Relaxed crystal structures

MnFeP (Pnma), relaxed in r2SCAN:
{"group": "Pnma", "cell": {"a": 5.876, "b": 3.57, "c": 6.624}, "sites": [["Mn", "4c", 0.0188, 0.25, 0.1769], ["Fe", "4c", 0.1553, 0.25, 0.5627], ["P", "4c", 0.2819, 0.25, 0.8754]]}

YMn8Fe4 (Cm), relaxed in r2SCAN:
{"group": "Cm", "cell": {"a": 12.396, "b": 4.833, "c": 8.734, "beta": 134.78}, "sites": [["Y", "2a", 0, 0, 0], ["Mn", "2a", 0.0006, 0, 0.6452], ["Mn", "2a", 0.0126, 0, 0.3713], ["Mn", "2a", 0.2847, 0, 0.7947], ["Mn", "2a", 0.3555, 0, 0.3707], ["Mn", "2a", 0.5071, 0, 0.8044], ["Mn", "2a", 0.5086, 0, 0.2376], ["Mn", "2a", 0.6392, 0, 0.6541], ["Mn", "2a", 0.7244, 0, 0.2391], ["Fe", "4b", 0.2546, 0.2443, 0.0153], ["Fe", "4b", 0.2612, 0.2508, 0.5286]]}
